Relaxed point defects in GeGa2Te2 (P3m1)

Each is one defect in a periodic cell, named by the atoms that it adds and removes. Nearby atoms may have rearranged, and its site needn't be the most stable one. Unless it was free, the lattice is the bulk crystal's, which may come from another functional.

Ge in place of one Ga atom (Ga27Ge15Te28, charge -1), relaxed in r2SCAN+rVV10:
70
Lattice="8.1187 7.031 0 10.1484 -3.5155 0 4.0594 0 -20.1637" pbc="T T T"
Ge 10.151 -1.187 -19.771
Ge 14.216 -1.186 -19.755
Ge 8.135 2.329 -19.763
Ge 12.186 2.329 -19.758
Ge 16.249 2.33 -19.758
Ge 20.308 2.331 -19.758
Ge 14.221 5.843 -19.754
Ga 10.161 -1.183 -17.342
Ga 14.217 -1.178 -17.324
Ga 8.137 2.329 -17.33
Ga 12.196 2.33 -17.326
Ga 16.257 2.338 -17.327
Ga 20.312 2.335 -17.325
Ga 14.232 5.837 -17.319
Te 4.08 -0.02 -16.07
Te 8.142 -0.024 -16.061
Te 12.177 -0.028 -16.07
Te 16.257 -0.019 -16.074
Te 10.166 3.496 -16.064
Te 14.226 3.478 -16.055
Te 18.284 3.501 -16.066
Te 14.138 -0.894 -12.768
Te 14.328 5.723 -12.703
Te 10.092 5.891 -12.647
Te 10.166 -1.14 -12.541
Te 16.256 2.349 -12.537
Te 8.115 2.351 -12.532
Te 12.145 2.393 -12.535
Ge 4.145 0.1 -11.487
Ga 8.094 -0.032 -11.323
Ga 12.173 0.03 -11.289
Ga 16.192 -0.019 -11.321
Ga 14.214 3.497 -11.286
Ga 18.285 3.528 -11.282
Ga 10.146 3.599 -11.288
Ga 3.978 -0.052 -8.888
Ga 8.058 -0.032 -8.886
Ga 12.176 -0.022 -8.858
Ga 6.018 3.473 -8.878
Ga 14.187 3.526 -8.854
Ga 10.093 3.559 -8.851
Ga 18.265 3.482 -8.843
Te 6.07 -1.18 -7.553
Te 10.115 -1.16 -7.624
Te 8.073 2.33 -7.62
Te 16.202 2.326 -7.613
Te 12.139 2.354 -7.628
Te 14.167 -1.171 -7.543
Te 10.07 5.84 -7.474
Te 4.063 0.009 -4.087
Te 8.134 0.014 -4.106
Te 12.19 0.014 -4.089
Te 6.099 3.533 -4.086
Te 10.15 3.521 -4.097
Te 14.218 3.527 -4.103
Te 18.273 3.533 -4.084
Ga 8.121 -2.333 -2.834
Ga 2.036 1.176 -2.824
Ga 6.101 1.17 -2.841
Ga 10.155 1.169 -2.826
Ga 14.216 1.179 -2.831
Ga 8.127 4.69 -2.827
Ga 12.181 4.679 -2.842
Ge 8.134 -2.333 -0.399
Ge 2.046 1.179 -0.392
Ge 6.108 1.179 -0.41
Ge 10.166 1.179 -0.394
Ge 14.225 1.179 -0.398
Ge 8.138 4.697 -0.395
Ge 12.191 4.692 -0.41

Ge in place of one Te atom (Ga28Ge15Te27, charge -2), relaxed in r2SCAN+rVV10:
70
Lattice="8.1187 7.031 0 10.1484 -3.5155 0 4.0594 0 -20.1637" pbc="T T T"
Ge 8.105 2.337 -19.752
Ge 16.232 2.34 -19.753
Ge 12.176 2.356 -19.75
Ge 10.154 -1.181 -19.747
Ge 14.202 -1.185 -19.659
Ge 20.294 2.345 -19.651
Ge 14.199 5.859 -19.654
Ga 10.152 -1.156 -17.312
Ga 8.134 2.343 -17.316
Ga 12.182 2.342 -17.316
Ga 16.24 2.349 -17.326
Ga 14.222 -1.49 -17.206
Ga 20.567 2.513 -17.2
Ga 13.942 6.017 -17.201
Te 8.106 -0.018 -16.107
Te 12.21 -0.017 -16.115
Te 16.239 -0.011 -16.117
Te 10.149 3.52 -16.115
Te 14.209 3.516 -16.112
Te 18.27 3.507 -16.115
Ge 4.061 -0.009 -15.832
Te 6.09 -1.152 -12.642
Te 14.197 -1.15 -12.627
Te 10.142 -1.15 -12.606
Te 8.11 2.367 -12.603
Te 12.167 2.368 -12.607
Te 16.229 2.366 -12.605
Te 10.135 5.876 -12.642
Ga 4.052 -0.002 -11.38
Ga 8.105 0.001 -11.343
Ga 12.176 0.009 -11.342
Ga 16.218 0.002 -11.339
Ga 10.138 3.533 -11.34
Ga 14.198 3.535 -11.344
Ga 18.269 3.517 -11.344
Ga 4.056 0.008 -8.944
Ga 8.112 0.005 -8.914
Ga 12.176 -0.002 -8.913
Ga 6.083 3.517 -8.911
Ga 10.143 3.516 -8.912
Ga 14.206 3.52 -8.914
Ga 18.271 3.516 -8.914
Te 10.142 -1.155 -7.637
Te 14.204 -1.161 -7.636
Te 6.076 -1.148 -7.645
Te 8.114 2.362 -7.63
Te 12.177 2.358 -7.638
Te 16.237 2.363 -7.637
Te 10.158 5.878 -7.645
Te 4.049 0.023 -4.079
Te 8.116 0.015 -4.076
Te 12.181 0.018 -4.062
Te 6.086 3.536 -4.071
Te 10.147 3.534 -4.056
Te 14.203 3.536 -4.064
Te 18.261 3.533 -4.085
Ga 8.116 -2.337 -2.785
Ga 2.015 1.175 -2.785
Ga 6.082 1.176 -2.802
Ga 10.143 1.169 -2.783
Ga 14.21 1.186 -2.78
Ga 8.112 4.704 -2.783
Ga 12.172 4.707 -2.781
Ge 8.139 -2.337 -0.36
Ge 2.013 1.179 -0.36
Ge 6.093 1.191 -0.375
Ge 10.147 1.166 -0.355
Ge 14.229 1.2 -0.352
Ge 8.118 4.736 -0.357
Ge 12.164 4.719 -0.353

Ge in place of one Te atom (Ga28Ge15Te27, charge -1, atomic moments summing to 0.5 μB), relaxed in r2SCAN+rVV10:
70
Lattice="8.1187 7.031 0 10.1484 -3.5155 0 4.0594 0 -20.1637" pbc="T T T"
Ge 10.156 -1.183 -19.735
Ge 14.205 -1.181 -19.672
Ge 8.108 2.33 -19.731
Ge 12.175 2.348 -19.733
Ge 16.232 2.336 -19.739
Ge 20.294 2.339 -19.662
Ge 14.204 5.855 -19.66
Ga 10.17 -1.17 -17.306
Ga 8.122 2.333 -17.303
Ga 12.176 2.345 -17.307
Ga 16.238 2.346 -17.317
Ga 14.221 -1.322 -17.212
Ga 20.416 2.416 -17.199
Ga 14.099 5.928 -17.195
Ge 4.061 -0.013 -16.2
Te 8.144 -0.02 -16.071
Te 12.191 0 -16.077
Te 16.252 0.003 -16.079
Te 10.14 3.488 -16.078
Te 14.211 3.486 -16.076
Te 18.247 3.509 -16.073
Te 14.194 -1.159 -12.639
Te 6.073 -1.142 -12.648
Te 10.138 -1.147 -12.621
Te 8.113 2.371 -12.62
Te 12.17 2.374 -12.621
Te 16.227 2.371 -12.615
Te 10.145 5.89 -12.649
Ga 4.049 0.005 -11.361
Ga 8.1 0.01 -11.363
Ga 12.171 0.012 -11.362
Ga 16.22 0.005 -11.36
Ga 10.141 3.538 -11.358
Ga 14.197 3.539 -11.355
Ga 18.267 3.523 -11.36
Ga 4.052 0.015 -8.929
Ga 8.106 0.008 -8.933
Ga 12.177 0.001 -8.932
Ga 6.079 3.52 -8.93
Ga 10.139 3.524 -8.928
Ga 14.202 3.527 -8.925
Ga 18.271 3.522 -8.931
Te 6.079 -1.145 -7.651
Te 10.14 -1.148 -7.662
Te 8.111 2.365 -7.652
Te 12.171 2.361 -7.659
Te 16.237 2.365 -7.66
Te 10.148 5.879 -7.651
Te 14.205 -1.146 -7.643
Te 8.116 0.011 -4.052
Te 18.266 3.53 -4.055
Te 4.052 0.023 -4.045
Te 12.181 0.018 -4.031
Te 6.091 3.535 -4.041
Te 10.146 3.532 -4.03
Te 14.205 3.542 -4.03
Ga 8.126 -2.338 -2.769
Ga 2.016 1.174 -2.769
Ga 6.088 1.176 -2.782
Ga 10.14 1.169 -2.771
Ga 14.213 1.186 -2.767
Ga 8.114 4.703 -2.763
Ga 12.169 4.707 -2.767
Ge 6.093 1.189 -0.358
Ge 8.14 -2.339 -0.341
Ge 2.018 1.177 -0.341
Ge 10.147 1.175 -0.346
Ge 14.222 1.189 -0.339
Ge 8.123 4.724 -0.334
Ge 12.173 4.711 -0.339

Te in place of one Ga atom (Ga27Ge14Te29, charge +1), relaxed in r2SCAN+rVV10:
70
Lattice="8.1187 7.031 0 10.1484 -3.5155 0 4.0594 0 -20.1637" pbc="T T T"
Ge 14.2 -1.186 -19.753
Ge 16.236 2.328 -19.752
Ge 20.296 2.323 -19.776
Ge 14.203 5.841 -19.777
Ge 10.142 -1.193 -19.748
Ge 8.113 2.322 -19.744
Ge 12.179 2.33 -19.747
Ga 20.319 2.325 -17.351
Ga 14.202 5.839 -17.354
Ga 10.162 -1.192 -17.31
Ga 14.198 -1.187 -17.325
Ga 8.109 2.33 -17.308
Ga 12.186 2.319 -17.313
Ga 16.249 2.323 -17.317
Te 4.064 -0.031 -16.08
Te 8.1 -0.049 -16.07
Te 16.221 -0.029 -16.061
Te 10.15 3.497 -16.068
Te 14.218 3.5 -16.068
Te 18.296 3.47 -16.063
Te 12.177 -0.03 -16.047
Te 16.359 2.233 -12.672
Te 8.046 2.264 -12.673
Te 14.159 -1.286 -12.555
Te 6.172 -1.215 -12.613
Te 10.123 -1.164 -12.631
Te 12.172 2.344 -12.626
Te 10.124 5.892 -12.582
Ga 16.148 -0.111 -11.392
Ga 12.218 -0.049 -11.401
Ga 10.04 3.412 -11.42
Ga 14.332 3.354 -11.429
Ga 8.164 0.001 -11.292
Ga 18.228 3.554 -11.308
Te 12.221 5.867 -10.696
Ga 12.1 0.052 -8.98
Ga 10.106 3.482 -8.977
Ga 14.224 3.484 -8.984
Ga 6.154 3.562 -8.972
Ga 8.142 0.048 -8.858
Ga 18.227 3.58 -8.882
Ga 4.075 0.125 -8.368
Te 12.166 2.408 -7.697
Te 6.184 -1.215 -7.555
Te 10.157 -1.124 -7.591
Te 14.2 -0.951 -7.615
Te 8.105 2.39 -7.588
Te 16.241 2.369 -7.621
Te 10.062 5.837 -7.597
Te 4.061 0.014 -4.064
Te 8.111 0.012 -4.07
Te 12.171 0.014 -4.078
Te 6.081 3.523 -4.068
Te 10.156 3.53 -4.084
Te 14.206 3.518 -4.077
Te 18.268 3.531 -4.071
Ga 8.108 -2.343 -2.816
Ga 2.026 1.18 -2.811
Ga 6.087 1.173 -2.799
Ga 10.146 1.18 -2.819
Ga 14.196 1.168 -2.81
Ga 8.12 4.685 -2.829
Ga 12.184 4.682 -2.815
Ge 8.12 -2.337 -0.384
Ge 2.029 1.182 -0.381
Ge 6.094 1.177 -0.366
Ge 10.151 1.178 -0.383
Ge 14.208 1.172 -0.38
Ge 8.123 4.687 -0.401
Ge 12.184 4.691 -0.386

Te in place of one Ga atom (Ga27Ge14Te29, charge -1), loosely relaxed in r2SCAN+rVV10:
70
Lattice="8.1187 7.031 0 10.1484 -3.5155 0 4.0594 0 -20.1637" pbc="T T T"
Ge 10.148 -1.195 -19.759
Ge 8.127 2.332 -19.775
Ge 12.172 2.323 -19.77
Ge 16.25 2.323 -19.759
Ge 20.301 2.324 -19.769
Ge 14.215 5.837 -19.75
Ge 14.209 -1.194 -19.743
Ga 8.143 2.342 -17.35
Ga 10.182 -1.189 -17.334
Ga 14.223 -1.185 -17.315
Ga 12.186 2.319 -17.347
Ga 16.274 2.314 -17.329
Ga 20.319 2.336 -17.34
Ga 14.234 5.835 -17.318
Te 4.076 -0.03 -16.073
Te 8.157 -0.007 -16.099
Te 12.186 -0.023 -16.065
Te 16.267 -0.033 -16.071
Te 10.168 3.501 -16.074
Te 14.221 3.454 -16.1
Te 18.293 3.489 -16.061
Te 14.628 5.6 -13.115
Te 14.188 -1.066 -12.753
Te 8.125 2.31 -12.566
Te 10.266 -1.159 -12.52
Te 16.421 2.223 -12.544
Te 12.174 2.395 -12.494
Te 10.3 5.977 -12.452
Ga 8.064 -0.13 -11.484
Ga 14.342 3.582 -11.474
Ga 16.156 -0.146 -11.366
Ga 12.315 -0.024 -11.335
Ga 10.111 3.559 -11.31
Ga 18.321 3.538 -11.241
Te 4.299 -0.728 -10.659
Ga 7.973 -0.049 -9.027
Ga 14.16 3.593 -9.027
Ga 12.134 0 -8.916
Ga 5.984 3.431 -8.932
Ga 10.031 3.559 -8.881
Ga 18.204 3.488 -8.816
Ga 3.781 -0.042 -8.271
Te 10.044 -1.127 -7.681
Te 8.028 2.274 -7.676
Te 16.119 2.311 -7.682
Te 12.135 2.412 -7.73
Te 6.09 -1.2 -7.491
Te 14.11 -1.066 -7.45
Te 9.852 5.738 -7.291
Te 4.039 -0.002 -4.074
Te 8.121 0.009 -4.087
Te 12.163 0.004 -4.082
Te 6.094 3.523 -4.09
Te 10.145 3.493 -4.072
Te 14.204 3.523 -4.097
Te 18.242 3.537 -4.071
Ga 8.099 -2.338 -2.815
Ga 2.011 1.169 -2.814
Ga 6.083 1.163 -2.837
Ga 10.144 1.151 -2.799
Ga 14.203 1.17 -2.842
Ga 8.119 4.685 -2.829
Ga 12.172 4.666 -2.826
Ge 8.126 -2.337 -0.39
Ge 2.037 1.174 -0.386
Ge 6.095 1.169 -0.411
Ge 10.159 1.169 -0.377
Ge 14.22 1.177 -0.415
Ge 8.132 4.692 -0.4
Ge 12.186 4.687 -0.397

Te in place of one Ga atom (Ga27Ge14Te29, charge -3), loosely relaxed in r2SCAN+rVV10:
70
Lattice="8.1187 7.031 0 10.1484 -3.5155 0 4.0594 0 -20.1637" pbc="T T T"
Ge 10.164 -1.176 -19.765
Ge 8.138 2.332 -19.763
Ge 12.195 2.33 -19.765
Ge 14.227 -1.188 -19.719
Ge 16.269 2.332 -19.735
Ge 20.311 2.331 -19.746
Ge 14.234 5.845 -19.74
Ga 10.159 -1.188 -17.341
Ga 14.243 -1.189 -17.282
Ga 8.143 2.331 -17.333
Ga 12.186 2.307 -17.344
Ga 16.269 2.316 -17.306
Ga 20.316 2.334 -17.309
Ga 14.247 5.838 -17.302
Te 4.086 -0.044 -16.054
Te 8.16 -0.007 -16.061
Te 12.187 -0.029 -16.064
Te 10.183 3.482 -16.068
Te 14.224 3.46 -16.08
Te 18.288 3.511 -16.05
Te 16.284 -0.025 -16.035
Te 9.841 5.719 -13.056
Te 14.499 5.684 -13.094
Te 14.148 -1.096 -12.836
Te 10.169 -1.165 -12.452
Te 8.072 2.284 -12.469
Te 16.161 2.297 -12.438
Te 12.097 2.404 -12.438
Ga 7.933 -0.137 -11.405
Ga 12.304 -0.064 -11.38
Ga 16.063 -0.143 -11.396
Ga 18.353 3.392 -11.427
Ga 10.086 3.746 -11.361
Ga 14.129 3.758 -11.37
Te 4.07 -0.601 -10.611
Ga 5.971 3.392 -8.954
Ga 18.379 3.4 -8.964
Ga 7.957 -0.109 -8.95
Ga 12.226 -0.054 -8.949
Ga 10.08 3.638 -8.927
Ga 14.195 3.648 -8.93
Ga 4.04 -0.11 -8.2
Te 10.124 -1.204 -7.774
Te 16.23 2.298 -7.76
Te 12.138 2.369 -7.765
Te 8.066 2.284 -7.717
Te 14.161 -1.082 -7.39
Te 9.965 5.753 -7.257
Te 6.245 -1.277 -7.243
Te 4.069 0.007 -4.069
Te 8.162 0.027 -4.076
Te 12.188 0.016 -4.091
Te 6.118 3.543 -4.106
Te 10.161 3.508 -4.078
Te 14.226 3.513 -4.09
Te 18.261 3.54 -4.091
Ga 8.13 -2.326 -2.818
Ga 2.029 1.177 -2.827
Ga 6.116 1.185 -2.844
Ga 10.184 1.171 -2.786
Ga 14.23 1.17 -2.831
Ga 8.135 4.697 -2.828
Ga 12.195 4.671 -2.829
Ge 8.144 -2.33 -0.385
Ge 2.048 1.18 -0.392
Ge 6.114 1.186 -0.419
Ge 10.184 1.176 -0.366
Ge 14.235 1.178 -0.402
Ge 8.147 4.703 -0.393
Ge 12.204 4.693 -0.399

Te in place of one Ga atom (Ga27Ge14Te29, charge -2, atomic moments summing to 0.6 μB), relaxed in r2SCAN+rVV10:
70
Lattice="8.1187 7.031 0 10.1484 -3.5155 0 4.0594 0 -20.1637" pbc="T T T"
Ge 10.163 -1.193 -19.76
Ge 8.142 2.33 -19.763
Ge 12.188 2.321 -19.758
Ge 14.224 -1.195 -19.73
Ge 16.266 2.324 -19.744
Ge 20.313 2.324 -19.748
Ge 14.231 5.836 -19.74
Ga 10.182 -1.194 -17.335
Ga 14.238 -1.188 -17.297
Ga 8.148 2.334 -17.335
Ga 12.192 2.311 -17.334
Ga 16.279 2.317 -17.314
Ga 20.318 2.333 -17.313
Ga 14.251 5.83 -17.305
Te 4.09 -0.038 -16.064
Te 8.169 -0.014 -16.079
Te 12.191 -0.031 -16.057
Te 16.278 -0.029 -16.051
Te 10.177 3.488 -16.06
Te 14.227 3.453 -16.08
Te 18.292 3.499 -16.045
Te 14.592 5.609 -13.12
Te 14.147 -1.034 -12.826
Te 10.045 5.845 -12.768
Te 10.207 -1.159 -12.485
Te 16.266 2.246 -12.503
Te 8.065 2.278 -12.507
Te 12.108 2.398 -12.472
Ga 7.984 -0.153 -11.426
Ga 16.085 -0.147 -11.37
Ga 12.292 -0.039 -11.355
Ga 14.224 3.638 -11.434
Ga 18.311 3.461 -11.344
Ga 10.058 3.634 -11.345
Te 4.29 -0.597 -10.703
Ga 7.946 -0.084 -8.971
Ga 14.155 3.644 -8.986
Ga 12.172 -0.02 -8.93
Ga 5.962 3.433 -8.934
Ga 18.263 3.467 -8.899
Ga 10.05 3.599 -8.914
Ga 3.933 -0.051 -8.291
Te 10.078 -1.153 -7.715
Te 8.037 2.293 -7.702
Te 16.16 2.326 -7.718
Te 12.126 2.396 -7.75
Te 14.125 -1.057 -7.412
Te 6.153 -1.239 -7.346
Te 9.916 5.771 -7.322
Te 4.063 0.001 -4.075
Te 8.149 0.01 -4.081
Te 12.182 0.008 -4.074
Te 6.115 3.526 -4.093
Te 10.157 3.502 -4.075
Te 14.222 3.51 -4.097
Te 18.265 3.534 -4.075
Ga 8.119 -2.343 -2.818
Ga 2.034 1.168 -2.812
Ga 6.107 1.166 -2.838
Ga 10.164 1.162 -2.79
Ga 14.227 1.166 -2.831
Ga 8.132 4.687 -2.819
Ga 12.192 4.666 -2.829
Ge 8.142 -2.339 -0.387
Ge 2.052 1.174 -0.381
Ge 6.111 1.172 -0.41
Ge 10.177 1.17 -0.367
Ge 14.235 1.175 -0.403
Ge 8.146 4.692 -0.387
Ge 12.202 4.685 -0.398

Te in place of one Ge atom (Ga28Ge13Te29, charge +2), relaxed in r2SCAN+rVV10:
70
Lattice="8.1187 7.031 0 10.1484 -3.5155 0 4.0594 0 -20.1637" pbc="T T T"
Ge 10.099 -1.155 -19.735
Te 14.208 -1.188 -19.748
Ge 8.166 2.342 -19.74
Ge 20.281 2.267 -19.734
Ge 12.137 2.362 -19.738
Ge 16.286 2.353 -19.733
Ge 14.197 5.78 -19.737
Ga 10.14 -1.198 -17.307
Ga 8.153 2.313 -17.312
Ga 20.274 2.321 -17.306
Ga 12.197 2.374 -17.311
Ga 16.243 2.361 -17.305
Ga 14.233 5.85 -17.309
Ga 14.219 -1.181 -17.033
Te 4.055 -0.074 -16.032
Te 8.123 -0.023 -16.048
Te 12.138 0.013 -16.039
Te 16.298 0.005 -16.034
Te 10.155 3.491 -16.046
Te 14.219 3.504 -16.043
Te 18.274 3.496 -16.039
Te 6.083 -1.167 -12.554
Te 10.146 -1.16 -12.559
Te 14.201 -1.161 -12.552
Te 8.119 2.361 -12.55
Te 12.169 2.359 -12.568
Te 16.231 2.363 -12.552
Te 10.145 5.867 -12.567
Ga 4.05 -0.007 -11.295
Ga 8.115 -0.003 -11.299
Ga 12.171 0.006 -11.295
Ga 16.231 0.003 -11.292
Ga 10.149 3.516 -11.291
Ga 14.194 3.508 -11.289
Ga 18.267 3.513 -11.297
Ga 4.052 0.007 -8.868
Ga 8.115 0.002 -8.871
Ga 12.175 -0.008 -8.866
Ga 6.084 3.509 -8.865
Ga 10.139 3.511 -8.864
Ga 14.208 3.518 -8.862
Ga 18.262 3.518 -8.869
Te 10.142 -1.158 -7.603
Te 14.205 -1.156 -7.593
Te 6.083 -1.15 -7.608
Te 8.111 2.353 -7.597
Te 12.177 2.354 -7.612
Te 16.238 2.352 -7.604
Te 10.143 5.873 -7.608
Te 4.066 -0.004 -4.124
Te 8.108 0.01 -4.123
Te 12.18 0.006 -4.13
Te 6.08 3.516 -4.126
Te 10.143 3.536 -4.123
Te 14.188 3.516 -4.129
Te 18.261 3.512 -4.127
Ga 8.11 -2.349 -2.928
Ga 2.022 1.164 -2.928
Ga 6.079 1.173 -2.866
Ga 10.146 1.167 -2.924
Ga 14.208 1.167 -2.875
Ga 8.101 4.671 -2.873
Ga 12.171 4.68 -2.865
Ge 7.916 -2.464 -0.493
Ge 2.235 1.048 -0.497
Ge 10.157 1.419 -0.494
Ge 6.108 1.176 -0.437
Ge 14.2 1.163 -0.445
Ge 8.11 4.703 -0.443
Ge 12.183 4.694 -0.433

Te in place of one Ge atom (Ga28Ge13Te29, charge +1, atomic moments summing to 0.6 μB), relaxed in r2SCAN+rVV10:
70
Lattice="8.1187 7.031 0 10.1484 -3.5155 0 4.0594 0 -20.1637" pbc="T T T"
Ge 10.111 -1.153 -19.739
Te 14.214 -1.19 -19.743
Ge 8.161 2.333 -19.742
Ge 16.28 2.343 -19.739
Ge 20.287 2.292 -19.738
Ge 12.141 2.366 -19.747
Ge 14.203 5.778 -19.743
Ga 10.158 -1.196 -17.303
Ga 8.129 2.313 -17.309
Ga 12.193 2.346 -17.315
Ga 16.239 2.323 -17.307
Ga 20.3 2.328 -17.302
Ga 14.214 5.846 -17.311
Ga 14.192 -1.222 -16.985
Te 8.117 -0.037 -16.063
Te 10.154 3.48 -16.061
Te 14.22 3.491 -16.06
Te 18.275 3.486 -16.054
Te 12.105 0.035 -15.978
Te 16.305 0 -15.988
Te 4.065 -0.142 -15.948
Te 6.083 -1.161 -12.555
Te 10.135 -1.164 -12.568
Te 14.193 -1.161 -12.559
Te 8.108 2.352 -12.554
Te 12.17 2.361 -12.566
Te 16.224 2.36 -12.563
Te 10.132 5.867 -12.561
Ga 4.046 -0.006 -11.302
Ga 8.114 -0.005 -11.292
Ga 12.158 0.003 -11.302
Ga 16.226 0.004 -11.298
Ga 10.139 3.51 -11.295
Ga 14.196 3.511 -11.291
Ga 18.254 3.515 -11.297
Ga 4.05 0.005 -8.877
Ga 8.112 0.003 -8.868
Ga 12.166 -0.002 -8.874
Ga 6.079 3.512 -8.872
Ga 10.138 3.514 -8.869
Ga 14.199 3.516 -8.866
Ga 18.259 3.521 -8.871
Te 6.078 -1.155 -7.609
Te 10.138 -1.155 -7.599
Te 14.197 -1.156 -7.606
Te 8.109 2.36 -7.6
Te 12.167 2.355 -7.605
Te 16.231 2.355 -7.607
Te 10.143 5.875 -7.612
Te 4.093 -0.01 -4.151
Te 10.159 3.577 -4.161
Te 8.119 0.035 -4.131
Te 12.197 0.016 -4.108
Te 6.094 3.527 -4.123
Te 14.193 3.527 -4.134
Te 18.271 3.514 -4.132
Ga 8.125 -2.329 -2.937
Ga 2.048 1.155 -2.932
Ga 6.081 1.178 -2.864
Ga 10.155 1.209 -2.935
Ga 14.229 1.185 -2.856
Ga 8.121 4.675 -2.869
Ga 12.179 4.688 -2.854
Ge 7.909 -2.457 -0.517
Ge 2.235 1.034 -0.511
Ge 10.148 1.423 -0.518
Ge 6.108 1.181 -0.432
Ge 14.206 1.161 -0.426
Ge 8.108 4.707 -0.436
Ge 12.189 4.684 -0.415

Ge in place of one Ga atom (Ga63Ge33Te64, charge +1), relaxed in r2SCAN+rVV10:
160
Lattice="16.2375 0 0 8.1187 14.0621 0 0 0 20.1637" pbc="T T T"
Ge 8.128 2.346 0.396
Ge 12.165 2.349 0.396
Ge 4.088 2.36 0.38
Ge 16.206 2.363 0.38
Ge 6.095 5.867 0.396
Ge 10.146 5.857 0.39
Ge 14.196 5.868 0.401
Ge 18.266 5.872 0.394
Ge 8.117 9.361 0.398
Ge 12.18 9.359 0.401
Ge 16.239 9.377 0.396
Ge 20.295 9.377 0.397
Ge 10.151 12.852 0.379
Ge 14.219 12.884 0.393
Ge 18.269 12.889 0.396
Ge 22.319 12.885 0.389
Ga 4.053 2.335 2.816
Ga 8.124 2.33 2.823
Ga 12.163 2.329 2.823
Ga 16.234 2.334 2.816
Ga 10.142 5.849 2.821
Ga 6.083 5.862 2.823
Ga 14.202 5.861 2.828
Ga 18.262 5.861 2.821
Ga 8.104 9.358 2.826
Ga 12.184 9.358 2.828
Ga 16.236 9.367 2.824
Ga 20.29 9.366 2.825
Ga 10.146 12.887 2.815
Ga 14.211 12.877 2.82
Ga 18.265 12.878 2.824
Ga 22.316 12.875 2.817
Te 2.026 3.507 4.063
Te 6.087 3.51 4.063
Te 10.144 3.512 4.089
Te 14.201 3.508 4.064
Te 8.117 7.019 4.089
Te 12.169 7.019 4.091
Te 16.235 7.025 4.085
Te 20.291 7.024 4.085
Te 10.144 10.54 4.059
Te 14.206 10.541 4.082
Te 18.264 10.538 4.083
Te 22.32 10.539 4.083
Te 8.117 14.056 4.061
Te 12.173 14.058 4.064
Te 16.234 14.053 4.081
Te 20.295 14.053 4.082
Te 4.061 2.342 7.597
Te 8.118 2.34 7.603
Te 12.177 2.339 7.604
Te 16.235 2.343 7.597
Te 6.088 5.857 7.603
Te 10.148 5.857 7.601
Te 14.208 5.857 7.6
Te 18.267 5.858 7.6
Te 8.117 9.372 7.602
Te 12.179 9.372 7.601
Te 16.236 9.371 7.607
Te 20.297 9.372 7.605
Te 10.148 12.885 7.597
Te 14.209 12.887 7.601
Te 18.267 12.889 7.604
Te 22.325 12.887 7.601
Ga 0.001 0.001 8.859
Ga 4.059 0.001 8.859
Ga 8.117 -0.001 8.87
Ga 2.03 3.515 8.859
Ga 6.089 3.516 8.867
Ga 10.148 3.516 8.867
Ga 14.207 3.516 8.866
Ga 4.058 7.03 8.869
Ga 8.119 7.031 8.867
Ga 12.178 7.031 8.866
Ga 16.239 7.029 8.869
Ga 6.089 10.549 8.87
Ga 10.149 10.545 8.865
Ga 14.207 10.549 8.869
Ga 18.267 10.547 8.868
Ga 20.299 14.061 8.87
Ga -0.001 -0.001 11.284
Ga 4.062 -0.001 11.284
Ga 8.12 0.003 11.297
Ga 12.179 0.003 11.297
Ga 2.03 3.517 11.284
Ga 6.092 3.517 11.292
Ga 10.149 3.519 11.293
Ga 14.206 3.517 11.291
Ga 4.063 7.031 11.297
Ga 8.122 7.03 11.293
Ga 12.177 7.03 11.292
Ga 16.236 7.03 11.297
Ga 6.092 10.545 11.297
Ga 10.149 10.544 11.291
Ga 14.207 10.545 11.297
Ga 18.268 10.547 11.294
Te 16.24 2.34 12.55
Te 10.149 12.892 12.55
Te 4.056 2.341 12.551
Te 8.119 2.345 12.561
Te 12.178 2.345 12.561
Te 6.091 5.857 12.561
Te 10.149 5.858 12.561
Te 14.206 5.857 12.56
Te 18.268 5.853 12.562
Te 8.121 9.372 12.56
Te 12.176 9.372 12.561
Te 16.238 9.373 12.562
Te 20.297 9.374 12.562
Te 14.204 12.891 12.562
Te 18.267 12.889 12.562
Te 22.33 12.891 12.562
Te 0.02 0.013 16.113
Te 4.047 0.01 16.113
Te 8.12 0.001 16.06
Te 12.186 0.004 16.058
Te 2.03 3.505 16.116
Te 6.1 3.526 16.067
Te 10.15 3.52 16.057
Te 14.202 3.526 16.067
Te 8.121 7.036 16.056
Te 12.181 7.036 16.059
Te 16.246 7.037 16.059
Te 20.296 7.036 16.058
Te 10.155 10.54 16.065
Te 6.092 10.553 16.061
Te 14.213 10.554 16.059
Te 18.273 10.552 16.06
Ga 6.132 1.203 17.341
Ga 10.153 1.186 17.323
Ga 14.175 1.204 17.341
Ga 4.105 4.718 17.344
Ga 8.137 4.703 17.327
Ga 12.166 4.701 17.327
Ga 16.197 4.72 17.345
Ga 6.101 8.205 17.325
Ga 10.151 8.192 17.328
Ga 14.205 8.204 17.325
Ga 18.272 8.215 17.326
Ga 8.128 11.677 17.341
Ga 12.182 11.676 17.345
Ga 16.246 11.723 17.326
Ga 20.3 11.726 17.325
Ge 2.036 1.18 17.374
Ge 6.109 1.163 19.762
Ge 10.149 1.165 19.753
Ge 14.189 1.166 19.763
Ge 4.062 4.707 19.765
Ge 8.118 4.686 19.756
Ge 12.178 4.688 19.756
Ge 16.233 4.711 19.766
Ge 6.084 8.207 19.755
Ge 10.15 8.2 19.756
Ge 14.216 8.206 19.754
Ge 18.269 8.212 19.754
Ge 8.107 11.702 19.763
Ge 12.198 11.701 19.766
Ge 16.248 11.716 19.753
Ge 20.294 11.715 19.752
Ge 2.029 1.17 19.851
